Relaxed point defects in Ag2CdSiSe4 (I-42m)

Each is one defect in a periodic cell, named by the atoms that it adds and removes. Nearby atoms may have rearranged, and its site needn't be the most stable one. Unless it was free, the lattice is the bulk crystal's, which may come from another functional.

One interstitial Si atom (Ag12Cd6Se24Si7, charge +2), loosely relaxed in r2SCAN+rVV10:
49
Lattice="2.9023 -8.7069 -6.0051 2.9023 8.7069 -6.0051 8.7069 -2.9023 6.0051" pbc="T T T"
Ag 5.822 -2.83 -9.282
Se 6.93 -4.553 -7.616
Se 4.689 -1.227 -7.528
Se 7.186 1.385 -7.359
Se 10.346 -1.286 -7.179
Se 4.492 4.529 -7.242
Si 5.614 -5.776 -6.222
Si 5.892 0.028 -6.044
Cd 2.937 8.641 -5.977
Cd 8.382 -3.248 -5.883
Cd 3.177 -2.621 -5.945
Cd 2.89 2.841 -5.931
Si 11.624 0.013 -5.684
Se 6.963 -7.066 -4.899
Se 4.44 -4.533 -4.712
Se 7.2 -1.251 -4.652
Se 10.256 -4.579 -4.578
Se 4.571 1.224 -4.62
Se 4.686 7.221 -4.572
Se 13.019 -1.267 -4.496
Se 7.199 4.671 -4.519
Se 10.295 1.31 -4.442
Ag 8.509 -5.972 -3.1
Ag 11.649 -2.975 -3.097
Ag 5.856 -2.927 -3.145
Ag 2.866 -0.025 -3.06
Ag 5.838 2.964 -3.144
Si 8.652 -8.738 -2.9
Ag 5.978 -8.505 -2.922
Ag 2.944 -5.663 -2.867
Ag 11.639 2.925 -2.855
Ag 8.69 -0.048 -2.832
Se 7.41 -4.261 -1.485
Se 4.179 -1.687 -1.508
Se 1.448 1.576 -1.545
Se 10.1 -1.707 -1.428
Se 7.337 1.661 -1.436
Se 9.954 4.2 -1.324
Se 9.912 -7.42 -1.248
Cd 5.764 -0.057 -0.163
Si 8.803 -3.045 -0.141
Si 2.963 -2.866 0.032
Si 8.637 2.865 -0.008
Cd 5.823 -5.716 0.099
Se 7.47 -1.713 1.155
Se 9.971 -4.314 1.342
Se 9.899 1.575 1.393
Ag 8.483 -0.06 2.916
Ag 6.024 -2.712 3.085

One interstitial Si atom (Ag12Cd6Se24Si7, charge +3, atomic moments summing to 0.7 μB), loosely relaxed in r2SCAN+rVV10:
49
Lattice="2.9023 -8.7069 -6.0051 2.9023 8.7069 -6.0051 8.7069 -2.9023 6.0051" pbc="T T T"
Ag 8.548 -0.197 -9.15
Ag 5.791 -3.07 -8.887
Ag 5.797 2.806 -8.942
Se 4.391 4.413 -7.461
Se 10.234 -1.226 -7.388
Se 7.141 1.222 -7.412
Se 7.164 -4.56 -7.285
Se 4.564 -1.327 -7.346
Si 5.701 5.627 -6.065
Si 5.766 -5.774 -5.953
Si 5.835 0.011 -5.982
Si 11.544 0.033 -5.996
Cd 2.911 -2.829 -5.917
Cd 8.603 -2.785 -5.931
Se 10.534 -4.232 -4.702
Se 12.937 -1.225 -4.697
Se 4.355 6.902 -4.688
Se 4.431 -4.534 -4.593
Se 10.288 1.327 -4.618
Se 4.586 1.357 -4.615
Se 7.18 4.548 -4.644
Se 7.037 -1.235 -4.491
Se 6.961 -6.931 -4.352
Ag 9.259 -6.054 -3.369
Ag 3.163 -0.134 -3.085
Ag 5.938 -3.108 -3.009
Ag 8.617 0.163 -2.972
Ag 5.841 3.004 -3.031
Ag 11.9 -2.781 -2.926
Se 10.071 4.461 -1.686
Se 7.674 -4.401 -1.584
Se 10.008 -1.575 -1.577
Se 4.168 -1.854 -1.431
Se 1.868 1.471 -1.4
Se 10.068 -7.44 -1.314
Se 7.443 1.746 -1.214
Si 8.849 -2.982 -0.245
Si 8.862 3.282 -0.22
Cd 5.851 -5.789 -0.13
Cd 11.597 -0.141 -0.054
Cd 0.065 0.064 -0.045
Cd 4.799 -0.531 0.69
Se 7.528 -1.395 1.114
Si 7.628 1.039 1.086
Se 9.932 1.741 1.231
Se 9.987 -4.056 1.383
Ag 5.749 -2.466 2.805
Ag 8.753 -5.793 2.902
Ag 8.419 -0.647 3.49

One interstitial Si atom (Ag12Cd6Se24Si7, charge +1, atomic moments summing to 0.6 μB), loosely relaxed in r2SCAN+rVV10:
49
Lattice="2.9023 -8.7069 -6.0051 2.9023 8.7069 -6.0051 8.7069 -2.9023 6.0051" pbc="T T T"
Ag 5.778 -2.806 -9.339
Se 6.947 -4.478 -7.651
Se 4.692 -1.226 -7.51
Se 7.218 1.374 -7.328
Se 4.493 4.558 -7.271
Se 10.321 -1.329 -7.001
Si 5.647 -5.78 -6.299
Cd 3.179 -2.688 -5.977
Si 5.891 0.035 -6.03
Cd 2.889 2.83 -5.977
Cd 8.408 -3.223 -5.873
Si 11.621 0.007 -5.629
Se 6.9 -7.08 -4.943
Se 4.464 -4.572 -4.746
Se 10.238 -4.646 -4.576
Se 7.153 -1.263 -4.617
Se 4.555 1.235 -4.617
Se 4.67 7.246 -4.601
Se 7.207 4.66 -4.542
Se 13.048 -1.268 -4.441
Se 10.314 1.331 -4.357
Ag 11.662 -3.042 -3.16
Ag 8.515 -6.059 -3.111
Ag 5.797 -2.958 -3.139
Ag 5.834 2.97 -3.138
Ag 2.852 -0.039 -3.034
Si 8.613 -8.745 -2.872
Ag 5.997 -8.595 -2.871
Ag 2.986 -5.668 -2.835
Ag 8.66 -0.043 -2.832
Se 1.417 1.642 -1.641
Se 7.437 -4.281 -1.548
Se 4.2 -1.666 -1.48
Se 10.139 -1.715 -1.511
Se 7.314 1.646 -1.418
Se 9.947 4.228 -1.33
Se 9.891 -7.385 -1.119
Si 8.824 -3.036 -0.213
Si 2.962 -2.858 0.031
Cd 5.804 -0.086 -0.034
Cd 0.042 0.014 -0.014
Si 8.647 2.86 -0.029
Cd 5.904 -5.723 0.109
Se 7.538 -1.783 1.158
Se 10.025 -4.283 1.279
Se 9.891 1.544 1.366
Ag 8.359 0.048 2.924
Ag 8.781 -5.669 3.119
Ag 5.933 -2.671 3.108

Se in place of one Ag atom (Ag11Cd6Se25Si6, charge +1), relaxed in r2SCAN+rVV10:
48
Lattice="2.9023 -8.7069 -6.0051 2.9023 8.7069 -6.0051 8.7069 -2.9023 6.0051" pbc="T T T"
Ag 5.839 -2.825 -8.951
Se 6.266 3.127 -8.242
Se 7.09 -4.56 -7.475
Se 10.202 -1.276 -7.46
Se 4.412 -1.244 -7.451
Se 4.535 4.402 -7.164
Se 7.219 1.232 -7.029
Si 5.756 -5.817 -6.11
Cd 8.675 -2.969 -6.059
Si 5.653 -0.125 -5.925
Se 4.424 -4.522 -4.801
Se 7.036 -7.053 -4.668
Se 10.422 -4.457 -4.678
Se 13.027 -1.037 -4.728
Se 4.45 7.168 -4.654
Se 7.051 -1.347 -4.624
Se 10.33 1.22 -4.601
Se 4.476 1.251 -4.555
Se 7.102 4.613 -4.454
Ag 11.799 -2.722 -3.253
Ag 8.681 -5.665 -3.177
Ag 5.704 -3.008 -3.083
Ag 5.693 -8.579 -3.025
Ag 2.854 -0.117 -3.007
Ag 8.699 -0.066 -3.004
Ag 11.746 2.726 -3.005
Ag 5.856 2.834 -3.007
Se 9.83 -7.415 -1.577
Se 9.992 -1.757 -1.488
Se 1.598 1.595 -1.505
Se 10.085 4.081 -1.462
Se 7.37 -4.204 -1.438
Se 4.197 -1.656 -1.375
Se 7.436 1.558 -1.383
Cd 11.457 -5.87 -0.18
Cd 11.507 -11.526 -0.094
Si 8.66 -8.726 -0.101
Si 8.68 -2.954 -0.042
Cd 5.784 -0.007 0.027
Si 8.735 2.879 -0.044
Si 2.965 -2.819 0.132
Cd 11.367 -0.228 0.12
Cd 5.952 -5.61 0.262
Se 9.962 -4.257 1.341
Se 7.456 -1.625 1.354
Se 10.045 1.667 1.393
Ag 8.705 0.055 2.956
Ag 5.94 -2.822 3.124

Se in place of one Cd atom (Ag12Cd5Se25Si6, charge +1, atomic moments summing to 0.7 μB), relaxed in r2SCAN+rVV10:
48
Lattice="2.9023 -8.7069 -6.0051 2.9023 8.7069 -6.0051 8.7069 -2.9023 6.0051" pbc="T T T"
Ag 8.49 -0.051 -9.207
Ag 5.769 -2.903 -8.874
Se 10.267 -1.194 -7.535
Se 7.073 1.306 -7.451
Se 4.598 4.379 -7.48
Se 7.197 -4.473 -7.377
Se 4.476 -1.251 -7.384
Si 5.84 -5.731 -6.029
Cd 8.804 -2.834 -6.02
Si 5.826 0.011 -6.031
Cd 2.935 2.877 -5.993
Cd 2.897 -2.882 -5.946
Se 12.728 -1.328 -4.778
Se 4.541 6.798 -4.707
Se 7.052 -7.1 -4.63
Se 4.559 -4.479 -4.594
Se 10.368 -4.47 -4.555
Se 7.147 -1.235 -4.648
Se 4.542 1.257 -4.596
Se 10.315 1.341 -4.615
Se 7.231 4.584 -4.614
Ag 2.859 -5.974 -3.254
Ag 8.682 -5.8 -3.051
Ag 5.938 -2.903 -3.055
Ag 5.811 2.98 -3.127
Ag 8.638 0.125 -2.992
Ag 11.583 -2.76 -2.899
Ag 2.871 0.248 -2.782
Ag 8.891 5.791 -2.79
Se 4.21 -1.64 -1.518
Se 9.989 -7.355 -1.402
Se 7.454 -4.183 -1.384
Se 9.917 -1.512 -1.374
Se 7.34 1.672 -1.355
Se 1.519 1.736 -1.261
Se 10.079 3.979 -1.295
Si 8.627 -8.637 -0.081
Si 3.028 -3.036 -0.144
Cd 5.803 -5.818 -0.041
Si 8.708 -2.867 0.016
Cd 5.74 -0.037 -0.004
Si 8.63 2.8 0.139
Se 11.321 5.234 0.313
Se 10.101 -4.016 1.419
Se 7.37 -1.621 1.4
Se 10.021 1.572 1.466
Ag 8.977 -5.847 2.833
Ag 8.665 -0.022 3.015

Se in place of one Si atom (Ag12Cd6Se25Si5, charge +2), relaxed in r2SCAN+rVV10:
48
Lattice="2.9023 -8.7069 -6.0051 2.9023 8.7069 -6.0051 8.7069 -2.9023 6.0051" pbc="T T T"
Cd 5.823 -0.023 -11.977
Ag 5.724 -2.715 -9.051
Se 6.861 1.646 -7.689
Se 7.006 -4.463 -7.466
Se 4.303 -1.261 -7.529
Se 10.222 -1.29 -7.451
Se 4.438 4.518 -7.305
Si 5.819 -5.838 -6.055
Si 11.532 -0.008 -6.058
Cd 8.731 -3.007 -6.014
Se 5.939 -0.129 -6.013
Si 5.799 5.823 -5.957
Cd 2.984 2.771 -5.871
Se 7.091 -7.122 -4.679
Se 4.643 -4.409 -4.687
Se 12.889 -1.208 -4.658
Se 10.219 1.279 -4.694
Se 10.344 -4.628 -4.649
Se 7.103 4.516 -4.624
Se 4.6 7.161 -4.551
Se 7.229 -1.477 -4.378
Se 4.743 1.283 -4.44
Ag 2.755 -5.344 -3.228
Ag 11.527 -2.852 -3.205
Ag 8.692 -5.869 -3.032
Ag 2.915 0.114 -3.022
Ag 11.584 2.777 -3.039
Ag 8.862 -0.085 -2.898
Ag 8.685 5.738 -2.916
Ag 5.732 -8.472 -2.836
Ag 5.855 -2.984 -2.795
Ag 5.906 3.031 -2.825
Se 9.965 -7.483 -1.439
Se 4.127 -1.632 -1.417
Se 7.471 1.534 -1.389
Se 1.559 1.63 -1.411
Se 10.047 4.15 -1.385
Se 7.525 -4.268 -1.349
Se 10.104 -1.702 -1.293
Cd 5.718 -5.806 -0.115
Cd 11.531 -5.855 -0.033
Cd 5.803 -0.074 -0.025
Si 8.772 2.825 -0.011
Si 8.741 -2.944 0.074
Se 7.388 -1.686 1.408
Se 10.076 1.585 1.409
Se 10.026 -4.225 1.468
Ag 8.684 -0.012 2.913

Se in place of one Si atom (Ag12Cd6Se25Si5, charge +1, atomic moments summing to 0.7 μB), relaxed in r2SCAN+rVV10:
48
Lattice="2.9023 -8.7069 -6.0051 2.9023 8.7069 -6.0051 8.7069 -2.9023 6.0051" pbc="T T T"
Cd 5.817 -0.031 -11.971
Ag 5.744 -2.748 -9.061
Se 6.911 1.614 -7.694
Se 7.018 -4.461 -7.458
Se 4.305 -1.289 -7.547
Se 10.231 -1.292 -7.44
Se 4.44 4.512 -7.308
Si 5.81 -5.819 -6.053
Si 11.542 -0.016 -6.051
Cd 8.721 -2.986 -6.009
Se 5.912 -0.113 -6.001
Si 5.793 5.808 -5.964
Cd 2.985 2.795 -5.862
Se 7.103 -7.11 -4.698
Se 10.33 -4.615 -4.653
Se 4.64 -4.391 -4.688
Se 12.89 -1.221 -4.651
Se 10.231 1.273 -4.688
Se 7.112 4.51 -4.633
Se 4.603 7.151 -4.556
Se 7.23 -1.478 -4.367
Se 4.69 1.301 -4.401
Ag 2.769 -5.366 -3.238
Ag 11.508 -2.843 -3.194
Ag 8.701 -5.882 -3.047
Ag 2.888 0.098 -2.999
Ag 11.581 2.79 -3.046
Ag 5.769 -8.483 -2.883
Ag 8.873 -0.096 -2.904
Ag 8.68 5.755 -2.93
Ag 5.844 -2.98 -2.781
Ag 5.914 3.041 -2.832
Se 9.962 -7.482 -1.427
Se 4.123 -1.628 -1.403
Se 7.483 1.542 -1.397
Se 1.549 1.636 -1.392
Se 10.037 4.159 -1.386
Se 7.531 -4.276 -1.35
Se 10.1 -1.693 -1.272
Cd 5.731 -5.82 -0.118
Cd 11.531 -5.846 -0.044
Cd 5.816 -0.068 -0.038
Si 8.765 2.843 -0.014
Si 8.737 -2.951 0.07
Se 7.391 -1.684 1.404
Se 10.045 1.592 1.405
Se 10.024 -4.226 1.467
Ag 8.682 -0.016 2.921

Ag in place of one Se atom (Ag13Cd6Se23Si6, charge +1), relaxed in r2SCAN+rVV10:
48
Lattice="2.9023 -8.7069 -6.0051 2.9023 8.7069 -6.0051 8.7069 -2.9023 6.0051" pbc="T T T"
Ag 5.754 -2.907 -8.926
Ag 7.098 1.361 -7.65
Se 7.105 -4.555 -7.433
Se 4.549 -1.218 -7.397
Se 10.184 -1.22 -7.352
Se 4.574 4.363 -7.322
Si 5.808 -5.806 -6.039
Cd 8.645 -2.956 -5.976
Si 5.856 0.068 -5.997
Si 5.824 5.764 -5.983
Cd 2.861 2.819 -5.921
Se 4.622 -4.413 -4.655
Se 7.145 -6.989 -4.601
Se 10.378 -4.479 -4.64
Se 7.1 -1.267 -4.617
Se 12.844 -1.308 -4.634
Se 4.478 1.202 -4.566
Se 10.319 1.302 -4.602
Se 7.097 4.49 -4.578
Se 4.461 7.013 -4.623
Ag 6 -8.824 -3.274
Ag 2.78 -5.52 -3.302
Ag 8.841 -5.753 -2.98
Ag 11.59 -2.885 -2.951
Ag 2.806 -0.064 -2.952
Ag 8.699 -0.001 -2.99
Ag 5.799 2.817 -3.035
Ag 5.849 -2.824 -2.93
Ag 11.699 2.797 -2.911
Ag 8.604 5.849 -2.885
Se 10.02 -7.463 -1.403
Se 7.436 -4.207 -1.408
Se 9.95 -1.625 -1.351
Se 1.579 1.623 -1.377
Se 7.413 1.602 -1.371
Se 10.002 4.168 -1.433
Se 4.169 -1.618 -1.347
Cd 11.612 -5.772 -0.058
Si 8.685 -8.676 -0.012
Cd 5.856 -5.749 0.048
Si 8.688 -2.926 0.035
Cd 5.822 -0.012 0.04
Si 8.72 2.897 -0.014
Cd 11.589 5.782 -0.022
Se 9.971 -4.243 1.393
Se 7.38 -1.684 1.436
Se 10.014 1.644 1.391
Ag 8.721 -0.014 2.919

Ag in place of one Se atom (Ag13Cd6Se23Si6, charge +3), loosely relaxed in r2SCAN+rVV10:
48
Lattice="2.9023 -8.7069 -6.0051 2.9023 8.7069 -6.0051 8.7069 -2.9023 6.0051" pbc="T T T"
Ag 5.949 -2.78 -8.981
Se 7.085 -4.506 -7.467
Se 10.264 -1.34 -7.516
Se 4.601 -1.211 -7.366
Ag 4.795 1.504 -7.312
Se 4.573 4.196 -7.293
Si 5.792 -5.764 -6.06
Cd 8.724 -2.991 -6.107
Si 5.923 5.63 -6.021
Si 5.466 -0.423 -5.448
Se 12.949 -1.344 -4.816
Se 4.583 6.979 -4.759
Se 7.174 -6.904 -4.658
Se 10.397 -4.432 -4.659
Se 4.639 -4.306 -4.697
Se 7.445 -1.012 -4.696
Se 10.309 1.169 -4.732
Se 7.094 4.291 -4.596
Se 4.38 1.14 -4.307
Ag 6.287 -8.974 -3.547
Ag 2.64 -5.371 -3.514
Ag 5.995 -2.585 -3.221
Ag 11.642 -2.764 -3.098
Ag 8.839 -5.685 -3.004
Ag 11.766 2.544 -3.038
Ag 5.827 2.776 -2.864
Ag 8.692 5.611 -2.936
Ag 8.959 0.134 -2.752
Ag 2.613 -0.202 -2.737
Se 7.48 -4.033 -1.558
Se 9.97 -7.488 -1.546
Se 10.113 3.997 -1.483
Se 4.229 -1.772 -1.435
Se 1.536 1.727 -1.421
Se 10.128 -1.635 -1.286
Se 7.437 1.551 -1.267
Si 8.703 -8.77 -0.169
Cd 11.453 -5.905 -0.063
Si 8.723 -2.906 -0.001
Cd 5.722 -0.055 0.043
Si 8.747 2.916 0.008
Cd 6.265 -5.452 0.224
Cd 11.38 0.046 0.3
Se 9.94 -4.278 1.381
Se 7.338 -1.744 1.378
Se 9.97 1.785 1.587
Ag 8.644 -0.076 2.789
Cd 8.783 -3.014 5.813

Ag in place of one Se atom (Ag13Cd6Se23Si6, charge -1), loosely relaxed in r2SCAN+rVV10:
48
Lattice="2.9023 -8.7069 -6.0051 2.9023 8.7069 -6.0051 8.7069 -2.9023 6.0051" pbc="T T T"
Ag 5.84 -2.447 -9.174
Ag 6.471 2.938 -7.997
Se 6.961 -4.433 -7.633
Se 9.897 -1.133 -7.377
Se 4.314 -1.438 -7.332
Ag 7.676 0.535 -7.262
Se 4.521 4.511 -7.324
Si 5.798 -5.87 -6.293
Cd 8.522 -3.002 -5.967
Si 5.826 -0.276 -5.985
Si 11.407 -0.052 -5.992
Cd 2.889 -8.598 -5.945
Si 5.788 5.867 -5.918
Cd 3.028 2.847 -5.817
Se 7.256 -7.08 -5.016
Se 4.241 -4.969 -4.869
Se 10.371 -4.463 -4.678
Se 12.851 -1.129 -4.588
Se 4.627 1.154 -4.555
Se 10.16 1.309 -4.619
Se 7.112 4.542 -4.594
Se 4.763 7.4 -4.573
Se 6.804 -1.698 -4.373
Ag 8.629 -0.292 -3.179
Ag 8.761 -5.711 -3.051
Ag 5.333 -3.507 -3.062
Ag 2.974 -0.178 -3.058
Ag 11.66 -2.807 -2.983
Ag 5.836 2.886 -2.974
Ag 6.017 -6.507 -2.886
Ag 11.517 2.831 -2.942
Ag 8.447 5.946 -2.802
Se 1.59 1.506 -1.616
Se 9.777 -7.594 -1.512
Se 7.545 1.573 -1.469
Se 7.537 -4.03 -1.418
Se 4.247 -1.753 -1.413
Se 9.985 4.294 -1.397
Se 10.069 -1.509 -1.276
Cd 5.768 -5.72 -0.225
Cd 6.02 -0.203 -0.16
Cd 11.422 -6.037 -0.133
Si 8.738 2.91 -0.041
Si 8.823 -2.895 0.054
Se 10.001 -4.333 1.389
Se 10.086 1.74 1.394
Se 7.446 -1.724 1.483
Ag 8.74 0.085 2.883

Ag in place of one Se atom (Ag13Cd6Se23Si6, charge -3), loosely relaxed in r2SCAN+rVV10:
48
Lattice="2.9023 -8.7069 -6.0051 2.9023 8.7069 -6.0051 8.7069 -2.9023 6.0051" pbc="T T T"
Ag 5.628 -2.233 -9.121
Ag 6.333 0.608 -8.023
Se 7.023 -4.369 -7.703
Se 10 -1.19 -7.588
Se 4.734 4.202 -7.518
Se 4.093 -1.538 -7.089
Cd 8.265 2.385 -6.578
Si 5.881 -5.694 -6.241
Cd 8.531 -2.86 -6.066
Si 11.309 0.023 -6.092
Cd 2.957 2.863 -5.958
Si 5.921 5.545 -6.007
Si 5.614 -0.143 -5.885
Se 4.612 -4.296 -4.958
Se 7.332 -6.871 -4.903
Cd 3.582 -7.992 -4.769
Se 10.047 1.418 -4.788
Se 7.364 4.259 -4.782
Se 10.438 -4.314 -4.715
Se 12.749 -0.883 -4.618
Se 4.868 6.943 -4.584
Se 7.025 -1.343 -4.443
Se 4.426 1.209 -4.397
Ag 8.781 -5.473 -3.085
Ag 12.215 -2.92 -3.11
Ag 8.871 -0.05 -2.952
Ag 5.915 2.973 -3.041
Ag 5.941 -7.797 -2.911
Ag 4.059 -5.631 -2.857
Ag 5.877 -3.182 -2.902
Ag 2.762 -0.098 -2.868
Ag 11.428 2.532 -2.776
Ag 8.572 5.661 -2.847
Se 9.729 -7.564 -1.619
Se 4.201 -1.772 -1.442
Se 7.451 1.585 -1.376
Se 10.089 -1.718 -1.319
Se 1.541 1.575 -1.26
Se 10.134 4.248 -1.276
Se 7.456 -4.294 -1.197
Cd 5.818 -0.147 -0.095
Si 8.758 2.958 -0.057
Cd 11.02 -6.016 0.021
Si 8.704 -2.915 0.08
Se 10.063 1.722 1.41
Se 7.372 -1.644 1.471
Se 9.782 -4.273 1.603
Ag 8.823 -0.001 2.955

Ag in place of one Se atom (Ag13Cd6Se23Si6, charge +2, atomic moments summing to 0.6 μB), relaxed in r2SCAN+rVV10:
48
Lattice="2.9023 -8.7069 -6.0051 2.9023 8.7069 -6.0051 8.7069 -2.9023 6.0051" pbc="T T T"
Ag 5.814 -2.926 -8.962
Se 7.119 -4.617 -7.524
Se 4.535 -1.236 -7.491
Se 10.247 -1.285 -7.434
Se 4.537 4.335 -7.316
Ag 6.213 2.376 -6.274
Si 5.822 -5.818 -6.078
Cd 8.644 -2.985 -6.12
Cd 2.963 -2.911 -6.11
Si 5.662 0.019 -5.951
Se 7.203 -6.962 -4.667
Se 4.631 -4.443 -4.671
Se 10.382 -4.449 -4.743
Se 12.886 -1.35 -4.656
Se 7.09 -1.285 -4.739
Se 4.507 7.003 -4.656
Se 10.265 1.095 -4.612
Se 7.142 4.457 -4.634
Se 4.188 1.012 -4.443
Ag 6.247 -8.961 -3.483
Ag 2.782 -5.558 -3.282
Ag 5.719 2.716 -3.256
Ag 11.686 2.687 -3.136
Ag 8.941 -5.764 -3.045
Ag 5.902 -2.854 -3.032
Ag 11.556 -2.888 -3.004
Ag 8.546 -0.117 -2.959
Ag 8.756 5.738 -2.819
Ag 2.544 -0.212 -2.731
Se 7.518 -4.198 -1.511
Se 7.389 1.651 -1.462
Se 10.139 4.039 -1.459
Se 10.02 -7.465 -1.409
Se 4.214 -1.678 -1.412
Se 9.975 -1.607 -1.385
Se 1.49 1.705 -1.402
Si 8.727 -8.759 -0.061
Si 8.722 2.886 -0.069
Si 2.934 -2.934 -0.026
Si 8.712 -2.922 -0.025
Cd 5.831 0.023 -0.038
Cd 6.173 -5.675 0.138
Cd 11.454 -0.072 0.172
Se 9.994 -4.269 1.326
Se 7.316 -1.748 1.343
Se 9.943 1.665 1.434
Ag 8.561 -0.046 2.815
Cd 8.71 -2.943 5.95

Ag in place of one Se atom (Ag13Cd6Se23Si6, charge -2, atomic moments summing to 0.6 μB), loosely relaxed in r2SCAN+rVV10:
48
Lattice="2.9023 -8.7069 -6.0051 2.9023 8.7069 -6.0051 8.7069 -2.9023 6.0051" pbc="T T T"
Ag 5.706 -2.302 -9.085
Ag 6.232 0.516 -8.062
Se 7.052 -4.36 -7.65
Se 10.023 -1.219 -7.612
Se 4.675 4.258 -7.544
Se 4.24 -1.44 -7.074
Cd 8.023 2.186 -6.546
Si 5.888 -5.689 -6.207
Si 11.318 0.032 -6.148
Cd 8.575 -2.845 -6.017
Cd 2.956 2.842 -5.97
Si 5.894 5.578 -6.043
Si 5.702 -0.078 -5.74
Cd 3.457 -8.036 -4.853
Se 4.614 -4.284 -4.914
Se 10.002 1.428 -4.891
Se 7.332 4.244 -4.861
Se 7.335 -6.845 -4.846
Se 10.477 -4.291 -4.691
Se 12.716 -0.802 -4.581
Se 4.874 6.981 -4.591
Se 7.058 -1.356 -4.355
Se 4.421 1.24 -4.331
Ag 8.815 -5.398 -3.062
Ag 12.193 -2.887 -3.105
Ag 5.835 -7.908 -2.996
Ag 5.964 3.009 -3.01
Ag 3.908 -5.705 -2.897
Ag 8.954 -0.004 -2.946
Ag 11.359 2.626 -2.876
Ag 8.597 5.586 -2.891
Ag 5.876 -3.236 -2.844
Ag 2.707 -0.091 -2.833
Se 9.75 -7.55 -1.661
Se 4.211 -1.741 -1.44
Se 7.517 1.621 -1.373
Se 10.086 -1.753 -1.335
Se 7.417 -4.383 -1.156
Se 1.526 1.606 -1.244
Se 10.184 4.305 -1.221
Cd 5.844 -0.105 -0.076
Cd 11.107 -6.028 -0.032
Si 8.681 -2.955 0.048
Si 8.806 2.981 -0.029
Se 10.112 1.717 1.411
Se 9.844 -4.295 1.537
Se 7.384 -1.669 1.459
Ag 8.845 -0.015 2.911

Cd in place of one Se atom (Ag12Cd7Se23Si6, charge -2), loosely relaxed in r2SCAN+rVV10:
48
Lattice="2.9023 -8.7069 -6.0051 2.9023 8.7069 -6.0051 8.7069 -2.9023 6.0051" pbc="T T T"
Cd 5.895 0.082 -11.567
Ag 5.792 -2.508 -9.038
Cd 6.221 0.428 -8.642
Se 7.017 -4.475 -7.553
Se 10.014 -1.147 -7.492
Se 4.78 4.264 -7.452
Se 4.196 -1.515 -7.184
Cd 8.514 2.647 -6.293
Si 5.784 -5.801 -6.153
Si 5.723 -0.045 -6.056
Cd 8.559 -2.892 -6.02
Si 11.368 0.037 -6.021
Si 5.979 5.626 -5.986
Cd 2.991 2.918 -5.932
Se 7.121 -7.104 -4.84
Se 4.449 -4.534 -4.818
Se 10.353 -4.407 -4.647
Se 12.798 -1.015 -4.62
Se 10.204 1.419 -4.619
Se 7.344 4.4 -4.62
Se 4.838 7.03 -4.615
Se 6.982 -1.347 -4.54
Se 4.482 1.222 -4.514
Ag 8.597 -5.716 -3.141
Ag 5.844 2.939 -3.054
Ag 5.833 -3.186 -3.03
Ag 11.829 -2.837 -3
Ag 8.73 -0.082 -3.041
Ag 2.895 -0.075 -2.894
Ag 11.639 2.714 -2.767
Ag 8.652 5.862 -2.816
Ag 6.006 -7.625 -2.489
Ag 4.092 -5.637 -2.472
Se 9.769 -7.515 -1.531
Se 4.282 -1.75 -1.445
Se 1.523 1.553 -1.39
Se 7.496 1.666 -1.404
Se 7.512 -4.19 -1.288
Se 10.066 -1.571 -1.32
Se 10.128 4.302 -1.27
Cd 5.878 -0.069 -0.126
Cd 11.186 -5.977 0.035
Si 8.747 -2.864 0.049
Si 8.75 2.979 0.002
Se 7.41 -1.597 1.432
Se 10.067 1.73 1.41
Se 9.889 -4.202 1.533
Ag 8.769 0.063 2.963

Cd in place of one Se atom (Ag12Cd7Se23Si6, charge -1, atomic moments summing to 0.5 μB), relaxed in r2SCAN+rVV10:
48
Lattice="2.9023 -8.7069 -6.0051 2.9023 8.7069 -6.0051 8.7069 -2.9023 6.0051" pbc="T T T"
Cd 5.824 0.043 -11.84
Ag 5.765 -2.392 -9.074
Cd 6.421 0.507 -8.307
Se 6.97 -4.441 -7.569
Se 9.994 -1.165 -7.456
Se 4.744 4.3 -7.421
Se 4.163 -1.583 -7.173
Si 5.767 -5.788 -6.164
Cd 8.579 2.747 -6.196
Cd 8.544 -2.944 -6.006
Si 5.638 -0.182 -5.964
Si 11.429 -0.058 -6.016
Cd 2.963 2.879 -5.951
Si 5.875 5.722 -5.974
Se 7.107 -7.109 -4.87
Se 4.41 -4.566 -4.801
Se 10.357 -4.429 -4.639
Se 12.926 -1.077 -4.6
Se 10.254 1.321 -4.613
Se 7.228 4.485 -4.603
Se 4.766 7.211 -4.598
Se 6.995 -1.375 -4.496
Se 4.506 1.226 -4.512
Ag 8.591 -5.761 -3.146
Ag 5.769 -3.177 -3.021
Ag 11.97 -2.92 -3.049
Ag 8.753 -0.102 -2.989
Ag 5.823 2.961 -3.008
Ag 2.892 -0.085 -2.935
Ag 8.613 5.925 -2.858
Ag 11.639 2.695 -2.808
Ag 6.159 -7.486 -2.438
Ag 4.132 -5.552 -2.399
Se 9.773 -7.582 -1.544
Se 1.537 1.595 -1.463
Se 4.242 -1.728 -1.423
Se 10.108 -1.644 -1.358
Se 7.48 1.648 -1.42
Se 10.049 4.262 -1.378
Se 7.51 -4.189 -1.322
Cd 5.889 -0.078 -0.127
Cd 11.134 -6.036 0.045
Si 8.759 -2.877 0.031
Si 8.73 2.96 -0.014
Se 7.429 -1.604 1.412
Se 10.108 1.761 1.375
Se 9.886 -4.22 1.519
Ag 8.794 0.097 2.881
